Relaxed structures from a DFT study of Al(C2H5)2(EtCp) adsorbed on Al/Co-terminated CoAl(110)

They can include metastable forms and reference structures, such as a clean host or a free molecule. Learned potentials proposed many of the starting structures, and made any amorphous part.

A slab (Al57C11Co56H19), relaxed in rev-vdW-DF2 with the first 56 atoms held:
143
Lattice="13.9062 0 0 -4.6354 11.472 0 0 0 25" pbc="T T F"
Al 0 0 6
Al 6.953 0 6
Co 4.635 0.819 6
Co 11.589 0.819 6
Al 2.318 1.639 6
Al 9.271 1.639 6
Co 0 2.458 6
Co 6.953 2.458 6
Al 4.635 3.278 6
Al 11.589 3.278 6
Co 2.318 4.097 6
Co 9.271 4.097 6
Al 0 4.917 6
Al 6.953 4.917 6
Co -2.318 5.736 6
Co 4.635 5.736 6
Al 2.318 6.555 6
Al 9.271 6.555 6
Co 0 7.375 6
Co 6.953 7.375 6
Al -2.318 8.194 6
Al 4.635 8.194 6
Co 2.318 9.014 6
Co 9.271 9.014 6
Al 0 9.833 6
Al 6.953 9.833 6
Co -2.318 10.653 6
Co 4.635 10.653 6
Al 3.477 0 8.007
Al 10.43 0 8.007
Co 1.159 0.819 8.007
Co 8.112 0.819 8.007
Al 5.794 1.639 8.007
Al 12.747 1.639 8.007
Co 3.477 2.458 8.007
Co 10.43 2.458 8.007
Al 1.159 3.278 8.007
Al 8.112 3.278 8.007
Co -1.159 4.097 8.007
Co 5.794 4.097 8.007
Al 3.477 4.917 8.007
Al 10.43 4.917 8.007
Co 1.159 5.736 8.007
Co 8.112 5.736 8.007
Al -1.159 6.555 8.007
Al 5.794 6.555 8.007
Co 3.477 7.375 8.007
Co 10.43 7.375 8.007
Al 1.159 8.194 8.007
Al 8.112 8.194 8.007
Co -1.159 9.014 8.007
Co 5.794 9.014 8.007
Al -3.477 9.833 8.007
Al 3.477 9.833 8.007
Co 1.159 10.653 8.007
Co 8.112 10.653 8.007
Al 6.958 0.002 10.019
Co 4.641 0.828 9.985
Co 11.603 0.809 10.022
Al 2.32 1.638 10.042
Al 9.264 1.635 9.986
Co -0.004 2.453 10.05
Co 6.953 2.456 9.994
Al 4.639 3.281 10.007
Al 11.594 3.289 10.045
Co 2.319 4.096 9.991
Co 9.263 4.096 9.978
Al -0.005 4.912 10.038
Al 6.949 4.915 10.012
Co -2.309 5.721 9.995
Co 4.632 5.735 9.992
Al 2.324 6.558 10.015
Al 9.262 6.551 9.997
Co 0.012 7.374 9.977
Co 6.941 7.373 9.982
Al -2.315 8.195 9.994
Al 4.629 8.191 10.009
Co 2.319 9.017 9.993
Co 9.256 9.024 10.001
Al 0.008 9.837 9.999
Al 6.95 9.83 10.03
Co 4.638 10.649 9.992
Co -2.324 10.671 10.005
Al -4.634 11.467 10.055
Co 8.143 0.84 11.935
Co 3.523 2.481 11.942
Co 10.384 2.464 11.921
Co 5.79 4.091 11.935
Co 8.098 5.741 11.931
Co 1.173 5.751 11.933
Co 3.479 7.386 11.944
Co 10.419 7.359 11.905
Co -1.138 9.032 11.912
Co 5.764 8.99 11.933
Co 1.156 10.649 11.933
Al -1.177 6.629 12.025
Al -3.45 9.781 12.041
Al 3.507 0.018 12.066
Al 10.432 0.008 12.095
Co 1.151 0.775 12.091
Al 5.824 1.634 12.135
Al 12.724 1.637 12.104
Al 1.192 3.268 12.062
Al 8.101 3.293 12.146
Co -1.159 4.143 12.115
Al 3.483 4.933 12.14
Al 10.384 4.923 12.067
Al 5.785 6.542 12.135
Al 1.168 8.2 12.135
Al 8.098 8.16 12.069
Al 3.471 9.848 12.13
Co 8.123 10.622 12.066
H -0.552 5.274 13.815
C 9.033 10.425 13.928
C 0.518 1.195 14.002
Al 11.551 2.923 14.029
C -3.644 11.297 13.982
C 7.862 11.272 14.001
C 12.929 1.228 14.261
H 9.056 9.443 14.413
H 1.134 1.935 14.519
C -1.128 4.559 14.451
H 6.959 10.905 14.5
H -2.073 9.908 14.58
H 2.97 0.144 14.764
H -1.95 5.187 14.844
H 8.954 1.231 14.947
C -2.487 10.887 14.883
H 0.824 3.869 15.172
H 12.748 1.488 15.326
H 9.596 3.656 15.468
C 10.314 2.824 15.592
C -0.146 4.186 15.58
C 9.557 1.513 15.827
H 10.245 0.673 16.028
H -0.511 3.384 16.242
H 0.049 5.064 16.218
C -2.919 10.835 16.355
H 10.911 3.08 16.489
H -3.715 10.093 16.514
H 1.34 0.341 16.691
H 8.871 1.575 16.688
H -2.068 10.558 16.993

A slab (Al57C11Co56H19), relaxed in rev-vdW-DF2 with the first 56 atoms held:
143
Lattice="13.9062 0 0 -4.6354 11.472 0 0 0 25" pbc="T T F"
Al 0 0 6
Al 6.953 0 6
Co 4.635 0.819 6
Co 11.589 0.819 6
Al 2.318 1.639 6
Al 9.271 1.639 6
Co 0 2.458 6
Co 6.953 2.458 6
Al 4.635 3.278 6
Al 11.589 3.278 6
Co 2.318 4.097 6
Co 9.271 4.097 6
Al 0 4.917 6
Al 6.953 4.917 6
Co -2.318 5.736 6
Co 4.635 5.736 6
Al 2.318 6.555 6
Al 9.271 6.555 6
Co 0 7.375 6
Co 6.953 7.375 6
Al -2.318 8.194 6
Al 4.635 8.194 6
Co 2.318 9.014 6
Co 9.271 9.014 6
Al 0 9.833 6
Al 6.953 9.833 6
Co -2.318 10.653 6
Co 4.635 10.653 6
Al 3.477 0 8.007
Al 10.43 0 8.007
Co 1.159 0.819 8.007
Co 8.112 0.819 8.007
Al 5.794 1.639 8.007
Al 12.747 1.639 8.007
Co 3.477 2.458 8.007
Co 10.43 2.458 8.007
Al 1.159 3.278 8.007
Al 8.112 3.278 8.007
Co -1.159 4.097 8.007
Co 5.794 4.097 8.007
Al 3.477 4.917 8.007
Al 10.43 4.917 8.007
Co 1.159 5.736 8.007
Co 8.112 5.736 8.007
Al -1.159 6.555 8.007
Al 5.794 6.555 8.007
Co 3.477 7.375 8.007
Co 10.43 7.375 8.007
Al 1.159 8.194 8.007
Al 8.112 8.194 8.007
Co -1.159 9.014 8.007
Co 5.794 9.014 8.007
Al -3.477 9.833 8.007
Al 3.477 9.833 8.007
Co 1.159 10.653 8.007
Co 8.112 10.653 8.007
Al 0.006 0.005 9.988
Al 6.942 0.004 10.009
Co 4.63 0.818 9.993
Co 11.592 0.817 9.976
Al 2.316 1.636 10.022
Al 9.27 1.643 9.995
Co 0.007 2.454 9.991
Co 6.944 2.461 9.985
Al 4.63 3.275 10.008
Al 11.598 3.27 9.998
Co 2.321 4.097 9.995
Co 9.26 4.115 10.001
Al 0.008 4.914 10.005
Al 6.958 4.915 10.039
Co 4.637 5.738 9.989
Co -2.322 5.753 10.002
Al 2.317 6.552 10.018
Co 0.005 7.379 9.985
Co 6.958 7.382 10.039
Al -2.316 8.196 10.03
Al 4.639 8.202 10.04
Co 2.316 9.007 9.985
Co 9.273 8.996 10.021
Al 0 9.833 10.005
Al 6.935 9.834 10.045
Co -2.317 10.648 9.994
Co 4.638 10.643 9.999
Al 9.273 6.552 10.053
Co 1.127 0.802 11.939
Co 8.116 0.834 11.918
Co 3.483 2.461 11.939
Co 10.428 2.461 11.91
Co -1.141 4.087 11.917
Co 5.765 4.062 11.938
Co 1.156 5.722 11.944
Co 3.471 7.364 11.939
Co -1.133 9.034 11.932
Co 1.132 10.646 11.935
Co 8.119 10.692 11.922
Al 10.469 4.872 12.038
Al 5.8 6.531 12.034
Al 3.423 9.87 12.046
Al 3.457 0.011 12.133
Al 10.433 0.046 12.063
Al 5.792 1.617 12.133
Al 12.735 1.649 12.149
Al 1.162 3.261 12.137
Al 8.105 3.258 12.071
Al 3.463 4.911 12.133
Co 8.142 5.739 12.1
Al -1.128 6.55 12.065
Co 10.445 7.363 12.061
Al 1.162 8.184 12.133
Al 8.112 8.207 12.091
Al -3.495 9.837 12.101
Co 5.715 9.049 12.167
C 9.145 5.576 13.936
C 10.356 6.455 13.923
C 9.9 7.824 13.998
Al 7.284 9.734 13.97
C 7.959 6.401 14.075
H 4.565 8.019 14.169
C 8.41 7.846 14.279
C 5.212 8.909 14.267
H 9.193 4.598 14.429
H 11.275 6.123 14.417
H -3.379 8.572 14.494
H 3.398 10.105 14.59
H 6.682 4.786 14.661
H 5.853 6.328 14.668
C 6.816 5.85 14.919
H 5.963 8.497 14.988
C 4.414 9.997 15.008
H 4.87 10.998 14.953
H 0.331 0.014 15.158
H 8.251 8.138 15.338
H 11.72 0.274 15.533
C 7.586 10.769 15.643
C 9.066 10.989 15.984
H 4.295 9.74 16.075
H 9.589 10.038 16.183
C 7.057 5.99 16.429
H 7.075 10.261 16.483
H 8.019 5.541 16.718
H 7.065 7.042 16.754
H 13.83 0.144 16.881
H 6.26 5.48 16.988

A slab (Al57C11Co56H19), relaxed in rev-vdW-DF2 with the first 56 atoms held:
143
Lattice="13.9062 0 0 -4.6354 11.472 0 0 0 25" pbc="T T F"
Al 0 0 6
Al 6.953 0 6
Co 4.635 0.819 6
Co 11.589 0.819 6
Al 2.318 1.639 6
Al 9.271 1.639 6
Co 0 2.458 6
Co 6.953 2.458 6
Al 4.635 3.278 6
Al 11.589 3.278 6
Co 2.318 4.097 6
Co 9.271 4.097 6
Al 0 4.917 6
Al 6.953 4.917 6
Co -2.318 5.736 6
Co 4.635 5.736 6
Al 2.318 6.555 6
Al 9.271 6.555 6
Co 0 7.375 6
Co 6.953 7.375 6
Al -2.318 8.194 6
Al 4.635 8.194 6
Co 2.318 9.014 6
Co 9.271 9.014 6
Al 0 9.833 6
Al 6.953 9.833 6
Co -2.318 10.653 6
Co 4.635 10.653 6
Al 3.477 0 8.007
Al 10.43 0 8.007
Co 1.159 0.819 8.007
Co 8.112 0.819 8.007
Al 5.794 1.639 8.007
Al 12.747 1.639 8.007
Co 3.477 2.458 8.007
Co 10.43 2.458 8.007
Al 1.159 3.278 8.007
Al 8.112 3.278 8.007
Co -1.159 4.097 8.007
Co 5.794 4.097 8.007
Al 3.477 4.917 8.007
Al 10.43 4.917 8.007
Co 1.159 5.736 8.007
Co 8.112 5.736 8.007
Al -1.159 6.555 8.007
Al 5.794 6.555 8.007
Co 3.477 7.375 8.007
Co 10.43 7.375 8.007
Al 1.159 8.194 8.007
Al 8.112 8.194 8.007
Co -1.159 9.014 8.007
Co 5.794 9.014 8.007
Al -3.477 9.833 8.007
Al 3.477 9.833 8.007
Co 1.159 10.653 8.007
Co 8.112 10.653 8.007
Co 4.644 0.825 10.034
Co 11.594 0.824 9.982
Al 2.323 1.646 10.035
Al 9.27 1.639 10.038
Co 6.958 2.443 10.023
Co 0 2.452 9.986
Al 4.618 3.278 10.044
Al 11.587 3.278 10.005
Co 2.321 4.086 9.999
Co 9.27 4.091 9.995
Al -0.01 4.921 10.01
Al 6.959 4.922 9.987
Co 4.638 5.733 9.977
Co 11.583 5.734 9.993
Al 2.316 6.559 9.995
Al 9.269 6.552 10.023
Co -0.009 7.377 9.985
Co 6.959 7.371 9.992
Al -2.323 8.191 10.007
Al 4.642 8.186 10
Co 2.304 9.033 10.002
Co 9.275 9.013 9.995
Al 0.003 9.829 10.034
Al 6.962 9.83 10.004
Co -2.316 10.654 9.987
Co 4.631 10.668 10.003
Al -4.634 11.468 10.019
Al 6.963 0.001 10.056
Co 1.163 0.81 11.939
Co 10.457 2.479 11.937
Co -1.187 4.09 11.934
Co 5.802 4.138 11.922
Co 8.077 5.718 11.939
Co 1.164 5.753 11.92
Co 3.468 7.376 11.911
Co 10.437 7.378 11.939
Co -1.19 8.979 11.938
Co 5.812 9.006 11.918
Co 8.111 10.638 11.94
Al 3.506 9.787 12.042
Al -1.144 11.437 12.026
Al 5.829 11.469 12.049
Co 8.138 0.79 12.102
Al 12.757 1.628 12.124
Al 5.796 1.657 12.078
Al 1.105 3.322 12.053
Al 8.098 3.278 12.108
Al 10.409 4.929 12.132
Al 3.476 4.955 12.07
Al -1.16 6.533 12.134
Al 5.778 6.567 12.143
Al 1.146 8.177 12.076
Al 8.115 8.177 12.136
Al -3.489 9.828 12.136
Co 1.194 10.661 12.078
Co 3.384 2.481 12.157
C 2.119 10.508 13.938
C 7.546 1.266 14.024
Al 4.942 3.184 13.959
C 0.958 11.375 13.993
C 3.361 11.361 14.026
H 2.267 1.267 14.121
C 2.881 2.185 14.224
C 6.053 1.324 14.267
H 2.118 9.535 14.44
H 5.055 10.048 14.445
H 8.161 2.024 14.519
H 0.053 11.023 14.498
H 10.517 1.061 14.6
H 1.024 3.301 14.591
H 3.666 1.788 14.915
C 4.49 10.868 14.93
C 2.041 3.209 15.01
H 2.464 4.225 15.004
H 5.632 6.183 15.052
H 5.873 1.561 15.338
C 10.089 0.47 15.428
H 3.925 5.931 15.438
C 5.184 4.141 15.689
C 4.949 5.654 15.738
H 3.999 10.397 15.804
H 10.928 0.009 15.967
H 6.235 3.93 15.97
H 9.589 1.174 16.11
H 1.924 2.898 16.062
H 4.564 3.634 16.453
H 5.119 6.068 16.745

A slab (Al57C11Co56H19), relaxed in rev-vdW-DF2 with the first 56 atoms held:
143
Lattice="13.9062 0 0 -4.6354 11.472 0 0 0 25" pbc="T T F"
Al 0 0 6
Al 6.953 0 6
Co 4.635 0.819 6
Co 11.589 0.819 6
Al 2.318 1.639 6
Al 9.271 1.639 6
Co 0 2.458 6
Co 6.953 2.458 6
Al 4.635 3.278 6
Al 11.589 3.278 6
Co 2.318 4.097 6
Co 9.271 4.097 6
Al 0 4.917 6
Al 6.953 4.917 6
Co -2.318 5.736 6
Co 4.635 5.736 6
Al 2.318 6.555 6
Al 9.271 6.555 6
Co 0 7.375 6
Co 6.953 7.375 6
Al -2.318 8.194 6
Al 4.635 8.194 6
Co 2.318 9.014 6
Co 9.271 9.014 6
Al 0 9.833 6
Al 6.953 9.833 6
Co -2.318 10.653 6
Co 4.635 10.653 6
Al 3.477 0 8.007
Al 10.43 0 8.007
Co 1.159 0.819 8.007
Co 8.112 0.819 8.007
Al 5.794 1.639 8.007
Al 12.747 1.639 8.007
Co 3.477 2.458 8.007
Co 10.43 2.458 8.007
Al 1.159 3.278 8.007
Al 8.112 3.278 8.007
Co -1.159 4.097 8.007
Co 5.794 4.097 8.007
Al 3.477 4.917 8.007
Al 10.43 4.917 8.007
Co 1.159 5.736 8.007
Co 8.112 5.736 8.007
Al -1.159 6.555 8.007
Al 5.794 6.555 8.007
Co 3.477 7.375 8.007
Co 10.43 7.375 8.007
Al 1.159 8.194 8.007
Al 8.112 8.194 8.007
Co -1.159 9.014 8.007
Co 5.794 9.014 8.007
Al -3.477 9.833 8.007
Al 3.477 9.833 8.007
Co 1.159 10.653 8.007
Co 8.112 10.653 8.007
Co 4.637 0.819 9.989
Co 11.586 0.835 10.002
Al 2.317 1.634 10.012
Co 0.006 2.463 9.98
Co 6.96 2.463 10.049
Al 4.64 3.283 10.036
Al 11.591 3.279 10.032
Co 2.312 4.09 9.98
Co 9.277 4.08 10.024
Al -0.001 4.918 10.003
Al 6.939 4.916 10.047
Co 4.638 5.726 10
Co 11.588 5.732 9.992
Al 2.306 6.562 10.009
Al 9.274 6.559 9.988
Co -0.006 7.373 9.994
Co 6.955 7.373 9.976
Al -2.319 8.193 10.02
Al 4.634 8.198 9.997
Co 2.31 9.016 9.986
Co 9.277 9.01 9.991
Al -0.004 9.831 10.007
Al 6.96 9.825 9.999
Co -2.313 10.652 9.995
Co 4.623 10.67 10.001
Al -4.626 11.469 10.003
Al 2.321 11.47 10.04
Al 9.279 1.64 10.056
Co 1.161 0.808 11.938
Co 3.462 2.449 11.929
Co -1.129 4.12 11.932
Co 1.123 5.734 11.934
Co 8.121 5.777 11.927
Co 3.482 7.387 11.925
Co 10.397 7.359 11.934
Co -1.151 9.018 11.937
Co 5.789 9.014 11.912
Co 1.129 10.618 11.941
Co 8.131 10.643 11.914
Al 3.403 4.964 12.026
Al 5.828 11.427 12.038
Co 8.156 0.822 12.081
Al 5.794 1.605 12.056
Al 12.788 1.639 12.054
Co 10.467 2.434 12.083
Al 1.161 3.269 12.131
Al 8.124 3.301 12.102
Co 5.738 4.113 12.117
Al 10.423 4.919 12.099
Al -1.183 6.571 12.133
Al 5.799 6.598 12.071
Al 1.158 8.174 12.136
Al 8.099 8.207 12.146
Al -3.471 9.818 12.135
Al 3.466 9.813 12.077
Al -1.17 11.468 12.141
H 4.46 3.933 13.793
C 9.132 0.666 13.931
C 7.965 1.518 14.003
C 10.364 1.532 13.987
C 9.9 2.905 14.008
Al 7.269 4.801 14.034
C 8.408 2.947 14.259
H 4.51 11.161 14.426
H 7.073 1.155 14.517
H 10.519 3.654 14.516
C 5.333 4.167 14.452
H 11.927 0.123 14.553
H 12.355 1.826 14.75
C 11.527 1.104 14.869
H 5.032 5.134 14.901
H 5.224 2.057 15.023
H 8.22 3.201 15.325
H 8.958 6.145 15.393
H 7.404 6.956 15.368
C 5.312 3.042 15.506
C 7.877 5.97 15.534
H 6.199 3.017 16.157
H 4.434 3.153 16.163
C 11.111 1.04 16.345
H 10.311 0.302 16.505
H 10.746 2.017 16.696
H 11.966 0.749 16.971
C 7.591 5.488 16.963
H 6.513 5.359 17.147
H 8.073 4.519 17.18
H 7.964 6.199 17.72
